Relaxed structures from a DFT study of Sb on Mo's site in free-standing monolayer 2H-MoTe2

They can include metastable forms and reference structures, such as a clean host or a free molecule. Learned potentials proposed many of the starting structures, and made any amorphous part.

A slab (Mo80SbTe162, charge -2, net moment 1 μB), relaxed in r2SCAN+rVV10:
243
Lattice="31.8562 0 0 -15.9281 27.5883 0 0 0 20" pbc="T T F"
Te 0.045 2.329 8.089
Te 13.933 26.385 8.09
Te 3.514 2.029 8.248
Te 7.078 2.029 8.21
Te 10.623 2.037 8.2
Te 14.162 2.039 8.202
Te 17.699 2.039 8.205
Te 21.238 2.037 8.21
Te 24.779 2.034 8.216
Te 28.338 2.031 8.222
Te 5.3 5.122 8.208
Te 8.843 5.106 8.201
Te 12.387 5.105 8.2
Te 15.93 5.106 8.201
Te 19.472 5.105 8.206
Te 23.013 5.105 8.208
Te 26.556 5.112 8.215
Te -1.774 5.183 8.204
Te 1.79 5.246 8.167
Te -3.542 8.21 8.201
Te -0.003 8.24 8.204
Te 3.549 8.236 8.196
Te 7.077 8.185 8.2
Te 10.616 8.174 8.198
Te 14.159 8.172 8.198
Te 17.701 8.172 8.201
Te 21.243 8.172 8.206
Te 24.783 8.177 8.211
Te 8.846 11.245 8.198
Te 12.387 11.24 8.197
Te 15.93 11.24 8.198
Te 19.471 11.239 8.201
Te 23.011 11.24 8.205
Te -5.308 11.253 8.206
Te -1.772 11.272 8.205
Te 1.768 11.277 8.202
Te 5.31 11.267 8.198
Te -7.072 14.305 8.203
Te -3.537 14.316 8.205
Te -0.002 14.323 8.204
Te 3.533 14.32 8.202
Te 7.07 14.31 8.198
Te 10.613 14.305 8.198
Te 14.157 14.307 8.197
Te 17.7 14.307 8.199
Te 21.243 14.304 8.201
Te -8.831 17.359 8.2
Te -5.297 17.366 8.203
Te -1.766 17.373 8.205
Te 1.763 17.374 8.204
Te 5.293 17.368 8.202
Te 8.826 17.356 8.198
Te 12.378 17.367 8.199
Te 15.928 17.377 8.2
Te 19.475 17.37 8.199
Te -10.581 20.408 8.191
Te -7.05 20.419 8.198
Te -3.525 20.427 8.203
Te 0 20.431 8.205
Te 3.523 20.428 8.204
Te 7.046 20.418 8.201
Te 10.57 20.397 8.194
Te 14.142 20.437 8.207
Te 17.71 20.444 8.209
Te -12.311 23.446 8.164
Te 12.28 23.415 8.165
Te -8.805 23.476 8.209
Te -5.281 23.484 8.198
Te -1.76 23.492 8.203
Te 1.761 23.493 8.205
Te 5.28 23.486 8.205
Te 8.79 23.471 8.204
Te 15.928 23.53 8.246
Te -14.039 26.498 8.232
Te -10.532 26.527 8.164
Te -7.037 26.547 8.192
Te 10.552 26.533 8.203
Te -3.521 26.556 8.201
Te 0.003 26.56 8.204
Te 3.528 26.558 8.207
Te 7.047 26.55 8.201
Sb 31.5 0.206 10.001
Mo 5.317 3.076 9.994
Mo 8.858 3.06 9.992
Mo 12.393 3.061 9.993
Mo 15.93 3.063 9.996
Mo 19.465 3.062 10
Mo 23.003 3.064 10.002
Mo 26.552 3.063 10.003
Mo -1.794 3.171 10.001
Mo 1.804 3.283 9.998
Mo 7.08 6.144 9.992
Mo 10.619 6.131 9.99
Mo 14.159 6.129 9.992
Mo 17.699 6.129 9.995
Mo 21.24 6.129 9.999
Mo 24.776 6.134 10.002
Mo -3.547 6.188 10.003
Mo 0.012 6.212 10
Mo 3.549 6.216 9.996
Mo -5.309 9.218 10.002
Mo -1.78 9.241 10.002
Mo 1.777 9.25 9.999
Mo 5.319 9.236 9.995
Mo 8.85 9.204 9.991
Mo 12.389 9.196 9.989
Mo 15.929 9.195 9.991
Mo 19.469 9.195 9.995
Mo 23.009 9.2 9.999
Mo -7.078 12.268 10
Mo -3.541 12.282 10.002
Mo -0.001 12.291 10.001
Mo 3.54 12.287 9.998
Mo 7.079 12.275 9.994
Mo 10.617 12.262 9.99
Mo 14.158 12.261 9.989
Mo 17.699 12.261 9.991
Mo 21.24 12.261 9.995
Mo -8.839 15.32 9.996
Mo -5.304 15.329 10
Mo -1.769 15.337 10.002
Mo 1.766 15.339 10.001
Mo 5.302 15.331 9.998
Mo 8.837 15.32 9.993
Mo 12.382 15.322 9.99
Mo 15.928 15.327 9.99
Mo 19.473 15.324 9.992
Mo -10.597 18.374 9.993
Mo -7.06 18.381 9.997
Mo -3.53 18.388 10.001
Mo -0.001 18.393 10.003
Mo 3.528 18.389 10.001
Mo 7.057 18.379 9.998
Mo 10.589 18.364 9.994
Mo 14.148 18.384 9.991
Mo 17.706 18.387 9.991
Mo -12.324 21.426 9.992
Mo -8.813 21.422 9.994
Mo -5.287 21.444 9.998
Mo 5.283 21.443 10.001
Mo 8.807 21.424 9.998
Mo 12.318 21.407 9.995
Mo 15.923 21.446 9.993
Mo -1.762 21.451 10.001
Mo 1.761 21.452 10.003
Mo -14.019 24.419 9.994
Mo 13.987 24.383 9.997
Mo -10.575 24.498 9.993
Mo -7.03 24.509 9.995
Mo -3.521 24.511 9.998
Mo 0.001 24.517 10.001
Mo 3.521 24.513 10.002
Mo 7.034 24.509 10.002
Mo 10.555 24.473 9.999
Mo -12.228 27.518 9.995
Mo -8.791 27.548 9.993
Mo -5.283 27.578 9.994
Mo -1.76 27.583 9.997
Mo 1.764 27.584 10
Mo 5.29 27.577 10.002
Mo 8.796 27.565 10.002
Mo 12.283 27.556 10.001
Te 3.517 2.028 11.743
Te 15.93 23.527 11.743
Te 7.08 2.029 11.776
Te 10.622 2.039 11.786
Te 14.159 2.042 11.788
Te 17.696 2.042 11.792
Te 21.235 2.039 11.793
Te 24.779 2.034 11.789
Te 28.339 2.03 11.781
Te 5.304 5.122 11.78
Te 8.845 5.106 11.782
Te 12.386 5.108 11.783
Te 15.927 5.109 11.787
Te 19.468 5.108 11.79
Te 23.011 5.107 11.795
Te 26.556 5.112 11.79
Te -1.771 5.182 11.799
Te 1.794 5.246 11.829
Te -3.542 8.21 11.803
Te 0 8.24 11.798
Te 3.553 8.235 11.797
Te 7.08 8.184 11.785
Te 10.617 8.174 11.782
Te 14.157 8.174 11.783
Te 17.697 8.174 11.786
Te 21.239 8.174 11.79
Te 24.78 8.178 11.792
Te 8.849 11.243 11.785
Te 12.388 11.24 11.782
Te 15.928 11.241 11.783
Te 19.467 11.241 11.786
Te 23.007 11.242 11.791
Te -5.311 11.255 11.797
Te -1.771 11.272 11.799
Te 1.771 11.277 11.797
Te 5.314 11.265 11.793
Te -7.076 14.307 11.794
Te -3.539 14.317 11.798
Te -0.001 14.323 11.8
Te 3.537 14.319 11.796
Te 7.074 14.308 11.792
Te 10.616 14.303 11.785
Te 14.158 14.306 11.781
Te 17.698 14.308 11.783
Te 21.239 14.305 11.787
Te -8.835 17.36 11.79
Te -5.3 17.367 11.796
Te -1.768 17.373 11.799
Te 1.764 17.373 11.799
Te 5.296 17.366 11.796
Te 8.829 17.354 11.792
Te 12.381 17.364 11.784
Te 15.928 17.375 11.781
Te 19.473 17.37 11.784
Te -10.583 20.408 11.795
Te -7.053 20.421 11.795
Te -3.528 20.429 11.797
Te -0.002 20.432 11.8
Te 3.524 20.427 11.799
Te 7.049 20.416 11.797
Te 10.573 20.394 11.797
Te 14.144 20.434 11.778
Te 17.711 20.442 11.775
Te -12.31 23.444 11.822
Te 12.282 23.412 11.829
Te -8.807 23.476 11.779
Te -5.284 23.486 11.796
Te -1.763 23.494 11.797
Te 1.76 23.494 11.799
Te 5.281 23.486 11.799
Te 8.792 23.468 11.796
Te -14.036 26.495 11.759
Te -10.531 26.526 11.823
Te -7.038 26.549 11.796
Te 7.047 26.55 11.803
Te 10.554 26.531 11.8
Te -3.524 26.559 11.791
Te 0 26.562 11.795
Te 3.526 26.56 11.797
Te 0.048 2.329 11.911
Te 13.935 26.381 11.909
